Relaxed surfaces of Ag2ZnSiO4 (Pc)

Miller indices refer to the conventional cell with roughly a = 5.4 Å, b = 5.5 Å, c = 8.8 Å, beta = 127.6°. A slab's termination, or an adsorbate's site, needn't be the most stable one. Unless it was free, the lattice is the bulk crystal's, which may come from another functional.

A (010) slab with O added as an adsorbate (Ag8O17Si4Zn4), relaxed in RPBE with the first 20 atoms held:
33
Lattice="5.6025 0 0 -0.0894 7.1249 0 0 0 24.0527" pbc="T T F"
O 2.259 6.692 5.944
Ag 2.53 1.745 6.23
O 1.938 3.961 6.246
Ag 0.06 0.014 6.298
O 4.378 5.131 6.493
Zn 0.071 3.768 6.721
Si 2.745 5.348 6.75
O 5.238 2.05 7.5
O 2.421 5.501 8.396
Si 0.054 1.712 9.084
O 1.677 1.462 9.245
Ag -0.054 5.287 9.326
Ag 2.814 3.483 9.494
O 4.83 0.347 9.559
Zn 2.773 7.054 9.58
O 5.217 3.037 10.012
O 2.371 6.6 11.541
Zn 0.016 3.492 11.973
O 1.984 3.91 11.993
Ag -0.032 7.045 12.058
Ag 2.841 1.718 12.244
O 4.406 5.012 12.452
Si 2.762 5.278 12.496
O 0.298 1.909 13.148
O 2.244 5.674 14.047
Si 0.744 1.739 14.745
O 2.401 1.455 14.969
Ag 0.353 5.346 15.148
Zn 3.413 6.926 15.241
O 5.507 0.41 15.319
O 0.411 3.15 15.559
Ag 3.223 3.427 15.688
O 4.145 5.285 16.124

A (010) slab with O added as an adsorbate (Ag8O17Si4Zn4, net moment 0.7 μB), relaxed in RPBE with the first 20 atoms held:
33
Lattice="5.6025 0 0 -0.0894 7.1249 0 0 0 24.0527" pbc="T T F"
O 2.259 6.692 5.944
Ag 2.53 1.745 6.23
O 1.938 3.961 6.246
Ag 0.06 0.014 6.298
O 4.378 5.131 6.493
Zn 0.071 3.768 6.721
Si 2.745 5.348 6.75
O 5.238 2.05 7.5
O 2.421 5.501 8.396
Si 0.054 1.712 9.084
O 1.677 1.462 9.245
Ag -0.054 5.287 9.326
Ag 2.814 3.483 9.494
O 4.83 0.347 9.559
Zn 2.773 7.054 9.58
O 5.217 3.037 10.012
O 2.371 6.6 11.541
Zn 0.016 3.492 11.973
O 1.984 3.91 11.993
Ag -0.032 7.045 12.058
O 4.466 5.042 12.085
Ag 2.703 1.694 12.266
Si 2.867 5.262 12.402
O 5.019 1.952 13.114
O 2.729 5.616 14.034
Si 4.969 1.952 14.802
Ag 4.636 5.628 15.13
Zn 2.027 0.151 15.339
O 4.016 0.666 15.326
O 0.937 1.791 15.33
O 4.262 3.346 15.343
Ag 1.977 3.923 15.512
O 0.879 5.748 16.048

A (010) slab with O added as an adsorbate (Ag8O17Si4Zn4), relaxed in RPBE with the first 20 atoms held:
33
Lattice="5.6025 0 0 -0.0894 7.1249 0 0 0 24.0527" pbc="T T F"
O 2.259 6.692 5.944
Ag 2.53 1.745 6.23
O 1.938 3.961 6.246
Ag 0.06 0.014 6.298
O 4.378 5.131 6.493
Zn 0.071 3.768 6.721
Si 2.745 5.348 6.75
O 5.238 2.05 7.5
O 2.421 5.501 8.396
Si 0.054 1.712 9.084
O 1.677 1.462 9.245
Ag -0.054 5.287 9.326
Ag 2.814 3.483 9.494
O 4.83 0.347 9.559
Zn 2.773 7.054 9.58
O 5.217 3.037 10.012
O 2.371 6.6 11.541
Zn 0.016 3.492 11.973
O 1.984 3.91 11.993
Ag -0.032 7.045 12.058
O 4.452 5.042 12.116
Ag 2.694 1.717 12.163
Si 2.853 5.257 12.435
O 5.071 2.028 13.218
O 2.585 5.541 14.036
Zn 2.516 0.127 14.751
Si 5.348 1.791 14.832
O 1.312 1.469 15.16
O 4.286 0.685 15.435
O 0.439 4.104 15.541
Ag 5.19 5.964 15.645
Ag 2.658 3.585 15.717
O 4.945 3.095 15.852

A (010) slab with O added as an adsorbate (Ag8O17Si4Zn4), relaxed in RPBE with the first 20 atoms held:
33
Lattice="5.6025 0 0 -0.0894 7.1249 0 0 0 24.0527" pbc="T T F"
O 2.259 6.692 5.944
Ag 2.53 1.745 6.23
O 1.938 3.961 6.246
Ag 0.06 0.014 6.298
O 4.378 5.131 6.493
Zn 0.071 3.768 6.721
Si 2.745 5.348 6.75
O 5.238 2.05 7.5
O 2.421 5.501 8.396
Si 0.054 1.712 9.084
O 1.677 1.462 9.245
Ag -0.054 5.287 9.326
Ag 2.814 3.483 9.494
O 4.83 0.347 9.559
Zn 2.773 7.054 9.58
O 5.217 3.037 10.012
O 2.371 6.6 11.541
Zn 0.016 3.492 11.973
O 1.984 3.91 11.993
Ag -0.032 7.045 12.058
O 4.443 5.042 12.222
Ag 2.728 1.711 12.297
Si 2.821 5.262 12.447
O 5.232 2.059 13.299
O 2.492 5.554 14.05
O 1.828 1.336 14.74
Si 0.23 1.701 14.8
Ag 0.272 5.592 14.758
Zn 3.223 0.035 14.859
O 4.913 0.531 15.501
O 0.392 2.991 15.903
Ag 2.785 3.329 15.966
O 4.867 3.995 15.978

A (010) slab with O added as an adsorbate (Ag8O17Si4Zn4), relaxed in RPBE with the first 20 atoms held:
33
Lattice="5.6025 0 0 -0.0894 7.1249 0 0 0 24.0527" pbc="T T F"
O 2.259 6.692 5.944
Ag 2.53 1.745 6.23
O 1.938 3.961 6.246
Ag 0.06 0.014 6.298
O 4.378 5.131 6.493
Zn 0.071 3.768 6.721
Si 2.745 5.348 6.75
O 5.238 2.05 7.5
O 2.421 5.501 8.396
Si 0.054 1.712 9.084
O 1.677 1.462 9.245
Ag -0.054 5.287 9.326
Ag 2.814 3.483 9.494
O 4.83 0.347 9.559
Zn 2.773 7.054 9.58
O 5.217 3.037 10.012
O 2.371 6.6 11.541
Zn 0.016 3.492 11.973
O 1.984 3.91 11.993
Ag -0.032 7.045 12.058
Ag 2.762 1.72 12.227
O 4.442 5.025 12.269
Si 2.823 5.272 12.446
O 5.23 1.984 13.248
O 2.477 5.656 14.057
O 1.898 1.452 14.624
Si 0.278 1.501 14.699
Zn 3.304 0.253 14.923
O 5.188 0.059 15.148
Ag 3.126 3.999 15.241
Ag 0.285 5.007 15.388
O -0.015 2.687 15.902
O 4.113 2.469 16.246

A (010) slab with OH added as an adsorbate (Ag8HO17Si4Zn4, net moment 0.7 μB), relaxed in RPBE with the first 20 atoms held:
34
Lattice="5.6025 0 0 -0.0894 7.1249 0 0 0 24.0527" pbc="T T F"
O 2.259 6.692 5.944
Ag 2.53 1.745 6.23
O 1.938 3.961 6.246
Ag 0.06 0.014 6.298
O 4.378 5.131 6.493
Zn 0.071 3.768 6.721
Si 2.745 5.348 6.75
O 5.238 2.05 7.5
O 2.421 5.501 8.396
Si 0.054 1.712 9.084
O 1.677 1.462 9.245
Ag -0.054 5.287 9.326
Ag 2.814 3.483 9.494
O 4.83 0.347 9.559
Zn 2.773 7.054 9.58
O 5.217 3.037 10.012
O 2.371 6.6 11.541
Zn 0.016 3.492 11.973
O 1.984 3.91 11.993
Ag -0.032 7.045 12.058
O 4.447 5.036 12.177
Ag 2.753 1.69 12.328
Si 2.841 5.279 12.45
O 5.138 1.931 13.116
O 2.508 5.578 14.046
Si 5.331 1.789 14.788
Ag 2.425 3.55 14.944
O 1.372 1.629 15.105
Zn 2.64 0.009 15.363
O 4.502 0.515 15.364
O 4.714 3.186 15.461
Ag 0.23 4.793 16.123
O 1.549 6.268 16.867
H 0.972 6.96 17.229

A (010) slab with OH added as an adsorbate (Ag8HO17Si4Zn4, net moment 0.9 μB), relaxed in RPBE with the first 20 atoms held:
34
Lattice="5.6025 0 0 -0.0894 7.1249 0 0 0 24.0527" pbc="T T F"
O 2.259 6.692 5.944
Ag 2.53 1.745 6.23
O 1.938 3.961 6.246
Ag 0.06 0.014 6.298
O 4.378 5.131 6.493
Zn 0.071 3.768 6.721
Si 2.745 5.348 6.75
O 5.238 2.05 7.5
O 2.421 5.501 8.396
Si 0.054 1.712 9.084
O 1.677 1.462 9.245
Ag -0.054 5.287 9.326
Ag 2.814 3.483 9.494
O 4.83 0.347 9.559
Zn 2.773 7.054 9.58
O 5.217 3.037 10.012
O 2.371 6.6 11.541
Zn 0.016 3.492 11.973
O 1.984 3.91 11.993
Ag -0.032 7.045 12.058
O 4.444 5.033 12.237
Ag 2.745 1.695 12.371
Si 2.823 5.278 12.462
O 5.194 1.936 13.166
O 2.459 5.6 14.038
Si 5.508 1.778 14.815
O 1.553 1.629 15.038
Ag 2.763 3.604 15.18
Zn 2.726 0.019 15.318
O 4.693 0.437 15.377
O 4.968 3.158 15.583
Ag 5.417 5.344 15.663
O 1.749 6.01 16.712
H 1.499 6.482 17.523
